Relaxed surfaces of ScRh3Ga2 (Cmmm)

Miller indices refer to the conventional cell with roughly a = 4.3 Å, b = 12.8 Å, c = 3.2 Å. A slab's termination, or an adsorbate's site, needn't be the most stable one. Unless it was free, the lattice is the bulk crystal's, which may come from another functional.

A (010) slab (4 Ga, 6 Rh and 2 Sc atoms), relaxed in r2SCAN:
12
Lattice="3.1825 0 0 0 4.2597 0 0 0 25.66" pbc="T T F"
Rh 1.591 0 7.507
Ga 0 2.13 7.472
Sc 0 0 9.597
Rh 1.591 2.13 9.673
Ga 0 2.13 11.727
Rh 1.591 0 11.859
Rh 1.591 2.13 13.801
Ga 0 0 13.933
Rh 1.591 0 15.987
Sc 0 2.13 16.063
Ga 0 0 18.188
Rh 1.591 2.13 18.153

A (131) slab (10 Ga, 15 Rh and 5 Sc atoms), relaxed in r2SCAN:
30
Lattice="5.3172 0 0 0.1986 7.4253 0 0 0 23.7198" pbc="T T F"
Sc 5.035 3.431 7.299
Ga 1.473 0.938 7.433
Ga 3.287 5.85 7.421
Rh 4.101 0.794 7.622
Rh 2.354 3.446 7.575
Rh 0.645 5.942 7.73
Rh 0.508 2.14 9.641
Sc 3.171 2.127 9.613
Ga 1.441 4.548 9.662
Rh 4.132 4.657 9.735
Rh 2.418 6.983 9.722
Ga 5.078 7.11 9.75
Ga 4.912 3.299 11.813
Rh 0.551 5.731 11.842
Sc 1.309 0.86 11.86
Rh 3.968 0.86 11.86
Rh 2.266 3.414 11.878
Ga 3.222 5.845 11.907
Ga 3.056 2.035 13.97
Rh 0.398 2.162 13.998
Rh 4.002 4.487 13.985
Ga 1.376 4.597 14.058
Rh 2.309 7.005 14.078
Sc 4.963 7.018 14.107
Rh 2.171 3.203 15.99
Rh 3.834 0.926 16.098
Rh 0.463 5.699 16.145
Ga 1.145 0.782 16.287
Ga 4.846 3.295 16.299
Sc 3.099 5.714 16.421

A (100) slab (10 Ga, 15 Rh and 5 Sc atoms), relaxed in r2SCAN:
30
Lattice="3.1825 0 0 0 12.7294 0 0 0 23.4193" pbc="T T F"
Sc 0 0 7.291
Ga 0 4.273 7.405
Rh 1.591 6.365 7.435
Ga 0 8.456 7.405
Rh 1.591 2.208 7.591
Rh 1.591 10.522 7.591
Rh 1.591 0 9.528
Sc 0 6.365 9.525
Ga 0 2.067 9.582
Rh 1.591 4.167 9.645
Rh 1.591 8.562 9.645
Ga 0 10.662 9.582
Sc 0 0 11.71
Rh 1.591 2.187 11.71
Ga 0 4.304 11.71
Rh 1.591 6.365 11.71
Ga 0 8.426 11.71
Rh 1.591 10.543 11.71
Ga 0 2.067 13.837
Rh 1.591 4.167 13.775
Rh 1.591 8.562 13.775
Ga 0 10.662 13.837
Rh 1.591 0 13.891
Sc 0 6.365 13.894
Rh 1.591 2.208 15.828
Rh 1.591 10.522 15.828
Ga 0 4.273 16.014
Rh 1.591 6.365 15.984
Ga 0 8.456 16.014
Sc 0 0 16.128

A (151) slab (12 Ga, 18 Rh and 6 Sc atoms), relaxed in r2SCAN:
36
Lattice="5.3172 0 0 2.1034 9.0075 0 0 0 25.2161" pbc="T T F"
Ga 1.737 6.572 7.602
Rh 4.352 6.459 7.688
Sc 5.217 8.972 7.927
Rh 2.541 8.972 8.228
Ga 1.397 2.297 8.6
Rh 4.011 2.287 8.935
Rh 2.309 4.613 9.232
Ga 5.002 4.627 9.23
Sc 3.396 7.15 9.886
Rh 6.032 7.161 9.908
Ga 4.847 0.489 10.5
Rh 2.217 0.578 10.599
Rh 5.85 2.877 11.081
Ga 3.178 2.996 11.16
Sc 1.475 5.359 11.654
Rh 4.15 5.358 11.712
Ga 5.115 7.751 12.272
Rh 2.451 7.835 12.366
Rh 3.977 1.134 12.85
Ga 1.313 1.218 12.944
Rh 2.278 3.611 13.504
Sc 4.953 3.61 13.562
Ga 3.25 5.973 14.056
Rh 5.895 6.092 14.135
Rh 4.211 8.391 14.617
Ga 6.898 8.48 14.716
Sc 3.032 1.819 15.33
Rh 5.713 1.808 15.308
Ga 1.425 4.342 15.986
Rh 4.119 4.356 15.984
Rh 2.416 6.682 16.281
Ga 5.031 6.672 16.616
Rh 5.99 9.005 16.988
Sc 3.314 9.004 17.289
Rh 2.076 2.51 17.528
Ga 4.691 2.397 17.614
